Relaxed structures from a DFT study of the reaction NH2* + H* → NH3(g) (recombinative desorption) at an adatom and the nearest rest atom (N-H and In-NH2) on otherwise H-covered InN(0001)-2×2 with N adatoms

They can include metastable forms and reference structures, such as a clean host or a free molecule. Learned potentials proposed many of the starting structures, and made any amorphous part.

A slab (B3F9H16In48N52), relaxed in r2SCAN+rVV10 with the first 45 atoms held:
128
Lattice="12.2549 0 0 -6.1275 10.6131 0 0 0 27.5" pbc="T T F"
F 3.507 1.156 6
F 9.5 2.459 6
F -0.753 3.46 6
F -2.62 4.693 6
F 3.373 5.997 6
F 5.375 6.998 6
F 3.507 8.231 6
F -2.754 9.535 6
F -0.753 10.536 6
B 4.085 0 6.457
B -2.042 3.538 6.457
B 4.085 7.075 6.457
H 10.213 0 6.987
H 1.021 1.769 6.987
H 7.149 1.769 6.987
H 4.085 3.538 6.987
H 1.021 5.307 6.987
H 7.149 5.307 6.987
H -2.043 7.075 6.987
H -5.106 8.844 6.987
H 1.021 8.844 6.987
N 4.085 0 7.997
N 10.213 0 7.997
N 1.021 1.769 7.997
N 7.149 1.769 7.997
N -2.042 3.538 7.997
N 4.085 3.538 7.997
N 1.021 5.307 7.997
N 7.149 5.307 7.997
N -2.043 7.075 7.997
N 4.085 7.075 7.997
N -5.106 8.844 7.997
N 1.021 8.844 7.997
In 2.042 0 8.685
In 8.17 0 8.685
In -1.021 1.769 8.685
In 5.106 1.769 8.685
In 2.042 3.538 8.685
In 8.17 3.538 8.685
In -1.021 5.307 8.685
In 5.106 5.307 8.685
In -4.085 7.075 8.685
In 2.042 7.075 8.685
In -1.021 8.844 8.685
In 5.106 8.844 8.685
N 8.178 0.009 10.84
N 5.115 1.779 10.829
N 11.222 1.761 10.848
N 8.174 3.519 10.848
N 2.049 3.551 10.838
N -1.022 5.316 10.838
N 5.095 5.302 10.845
N -4.069 7.082 10.834
N 2.035 7.066 10.848
N -1.03 8.834 10.841
N 5.1 8.855 10.832
N -4.087 10.598 10.848
In 4.101 0.012 11.536
In 1.019 1.768 11.51
In 7.15 5.301 11.499
In 4.086 7.09 11.547
In 1.014 8.846 11.523
In 7.133 1.767 11.576
In 4.098 3.522 11.567
In -2.031 3.55 11.557
In 1 5.311 11.569
In -2.027 7.069 11.586
In 7.125 8.833 11.55
In 4.093 10.603 11.581
N 1.027 1.766 13.642
N 7.152 5.298 13.621
N 4.119 0.039 13.695
N 7.113 1.766 13.734
N 4.112 3.506 13.726
N -2.012 3.568 13.736
N 0.977 5.315 13.731
N 4.092 7.111 13.718
N 7.095 8.814 13.702
N 1.004 8.854 13.651
N -2.014 7.065 13.752
N 4.108 10.593 13.751
In 2.042 3.536 14.329
In 5.129 5.314 14.345
In 8.16 7.046 14.348
In -4.079 10.59 14.291
In -0.988 1.774 14.384
In 8.164 3.552 14.352
In 2.023 7.103 14.361
In -1.013 8.878 14.424
In 2.031 10.596 14.37
In 5.104 1.762 14.58
In -1.026 5.316 14.577
In 5.102 8.839 14.561
N 2.032 3.522 16.449
N -4.126 10.554 16.382
N -0.924 1.775 16.539
N 8.16 3.578 16.467
N 5.162 5.326 16.462
N 8.143 6.994 16.455
N 1.988 7.14 16.48
N 2.023 10.57 16.485
N -1.011 8.936 16.552
N 5.113 1.789 16.874
N -1.028 5.325 16.911
N 5.084 8.838 16.895
In 1.127 1.725 17.129
In 10.128 0.14 17.315
In 7.306 1.774 17.287
In 10.134 3.412 17.318
In 4.024 3.684 17.283
In 1.176 5.316 17.294
In 7.149 5.292 17.292
In 3.982 6.934 17.288
In -2.143 7.257 17.308
In -4.97 8.792 17.27
In 0.994 8.868 17.32
In -2.244 10.575 17.469
N 3.058 5.291 18.545
N 9.191 1.778 18.559
N -3.151 8.796 18.581
N 2.399 1.375 18.893
H 7.13 5.268 19.052
H 1.068 8.854 19.081
H 2.055 0.666 19.538
H 2.616 2.184 19.472
H 9.172 1.777 19.578
H 3.072 5.319 19.564
H -3.181 8.728 19.598
